Relaxed crystal structures

YCoAl2 (Cmcm), relaxed in r2SCAN:
{"group": "Cmcm", "cell": {"a": 4, "b": 10.15, "c": 6.949}, "sites": [["Y", "4c", 0, 0.0581, 0.25], ["Co", "4c", 0, 0.7842, 0.25], ["Al", "8f", 0, 0.335, 0.0569]]}

NbCoB2 (Pnma), relaxed in r2SCAN:
{"group": "Pnma", "cell": {"a": 6.063, "b": 3.081, "c": 8.215}, "sites": [["Nb", "4c", 0.1327, 0.25, 0.1325], ["Co", "4c", 0.4958, 0.25, 0.8871], ["B", "4c", 0.168, 0.25, 0.8303], ["B", "4c", 0.2426, 0.25, 0.4228]]}

ThCoGe2 (Cmcm), relaxed in r2SCAN:
{"group": "Cmcm", "cell": {"a": 4.197, "b": 16.617, "c": 4.235}, "sites": [["Th", "4c", 0, 0.1104, 0.25], ["Co", "4c", 0, 0.3191, 0.25], ["Ge", "4c", 0, 0.4571, 0.25], ["Ge", "4c", 0, 0.7502, 0.25]]}

PrCoGe2 (Cmcm), relaxed in r2SCAN:
{"group": "Cmcm", "cell": {"a": 4.274, "b": 16.811, "c": 4.197}, "sites": [["Pr", "4c", 0, 0.1094, 0.25], ["Co", "4c", 0, 0.3186, 0.25], ["Ge", "4c", 0, 0.4553, 0.25], ["Ge", "4c", 0, 0.75, 0.25]]}

SmCoGa2 (Cmmm), relaxed in r2SCAN:
{"group": "Cmmm", "cell": {"a": 4.12, "b": 17.623, "c": 4.095}, "sites": [["Sm", "4i", 0, 0.3557, 0], ["Co", "4j", 0, 0.0722, 0.5], ["Ga", "2a", 0, 0, 0], ["Ga", "2c", 0.5, 0, 0.5], ["Ga", "4j", 0, 0.2083, 0.5]]}

CoNiAs2 (P-3m1), relaxed in r2SCAN:
{"group": "P-3m1", "cell": {"a": 3.57, "c": 4.985}, "sites": [["Co", "1a", 0, 0, 0], ["Ni", "1b", 0, 0, 0.5], ["As", "2d", "1/3", "2/3", 0.2412]]}

TbCoSi2 (Cmcm), relaxed in r2SCAN:
{"group": "Cmcm", "cell": {"a": 4.024, "b": 16.159, "c": 3.968}, "sites": [["Tb", "4c", 0, 0.1082, 0.25], ["Co", "4c", 0, 0.3203, 0.25], ["Si", "4c", 0, 0.457, 0.25], ["Si", "4c", 0, 0.7502, 0.25]]}
